Relaxed surfaces of ZrBi3 (P21/m)

Miller indices refer to the conventional cell with roughly a = 7.7 Å, b = 4.2 Å, c = 43.0 Å, beta = 89.9°. A slab's termination, or an adsorbate's site, needn't be the most stable one. Unless it was free, the lattice is the bulk crystal's, which may come from another functional.

A (001) slab (36 Bi and 12 Zr atoms), relaxed in r2SCAN+D4 with the first 39 atoms held:
48
Lattice="4.1875 0 0 0 7.7203 0 0 0 55.5796" pbc="T T F"
Bi 1.047 3.406 11.915
Zr 3.141 5.66 11.878
Bi 3.141 1.083 13.021
Bi 1.047 6.701 13.935
Bi 3.141 4.343 14.984
Zr 1.047 2.01 15.075
Bi 3.141 0.476 16.929
Zr 1.047 5.866 16.857
Bi 1.047 2.827 17.985
Bi 3.141 4.9 18.91
Zr 3.141 1.861 20.033
Bi 1.047 7.246 19.957
Zr 3.141 5.719 21.824
Bi 1.047 3.384 21.902
Bi 3.141 1.036 22.945
Bi 1.047 6.684 23.877
Bi 3.141 4.336 24.92
Zr 1.047 2.001 24.998
Zr 1.047 5.859 26.789
Bi 3.141 0.475 26.865
Bi 1.047 2.82 27.912
Bi 3.141 4.893 28.837
Bi 1.047 7.244 29.893
Zr 3.141 1.854 29.965
Zr 3.141 5.71 31.747
Bi 1.047 3.378 31.839
Bi 3.141 1.019 32.888
Bi 1.047 6.638 33.801
Zr 1.047 2.06 34.945
Bi 3.141 4.315 34.907
Bi 3.141 0.423 36.6
Zr 1.047 5.82 36.73
Bi 1.047 2.887 37.96
Bi 3.141 4.985 38.977
Bi 1.047 7.579 39.322
Bi 3.141 1.827 41.778
Bi 1.047 5.651 41.977
Bi 1.047 3.037 43.584
Bi 3.141 7.084 43.591
Bi 3.141 0.259 7.514
Bi 1.047 2.735 7.84
Bi 3.141 4.887 8.834
Zr 3.141 1.902 10.097
Bi 1.047 7.272 10.184
Bi 3.141 4.621 46.302
Bi 1.047 0.795 46.354
Bi 1.047 5.944 48
Bi 3.141 2.129 48.054

A (001) slab (36 Bi and 12 Zr atoms), relaxed in r2SCAN+D4:
48
Lattice="4.1875 0 0 0 7.7203 0 0 0 55.36" pbc="T T F"
Bi 1.047 0.458 7.405
Bi 3.141 4.619 7.527
Bi 3.141 1.925 8.999
Bi 1.047 5.818 9.331
Bi 3.141 0.141 11.782
Bi 1.047 2.716 12.096
Bi 3.141 4.82 13.121
Zr 3.141 1.897 14.357
Bi 1.047 7.29 14.48
Zr 3.141 5.651 16.14
Bi 1.047 3.403 16.167
Bi 3.141 1.083 17.287
Bi 1.047 6.697 18.196
Zr 1.047 2.007 19.34
Bi 3.141 4.339 19.253
Zr 1.047 5.865 21.121
Bi 3.141 0.474 21.195
Bi 1.047 2.826 22.25
Bi 3.141 4.901 23.176
Bi 1.047 7.247 24.228
Zr 3.141 1.862 24.3
Zr 3.141 5.72 26.092
Bi 1.047 3.385 26.166
Bi 3.141 1.038 27.214
Bi 1.047 6.683 28.146
Bi 3.141 4.335 29.194
Zr 1.047 2.001 29.268
Bi 3.141 0.473 31.132
Zr 1.047 5.859 31.06
Bi 1.047 2.819 32.184
Bi 3.141 4.895 33.11
Zr 3.141 1.856 34.239
Bi 1.047 7.247 34.165
Zr 3.141 5.713 36.02
Bi 1.047 3.381 36.107
Bi 3.141 1.023 37.164
Bi 1.047 6.637 38.073
Zr 1.047 2.069 39.22
Bi 3.141 4.317 39.193
Bi 3.141 0.43 40.88
Zr 1.047 5.823 41.003
Bi 1.047 2.9 42.239
Bi 3.141 5.005 43.264
Bi 1.047 7.579 43.578
Bi 3.141 1.903 46.029
Bi 1.047 5.795 46.361
Bi 1.047 3.101 47.833
Bi 3.141 7.263 47.955
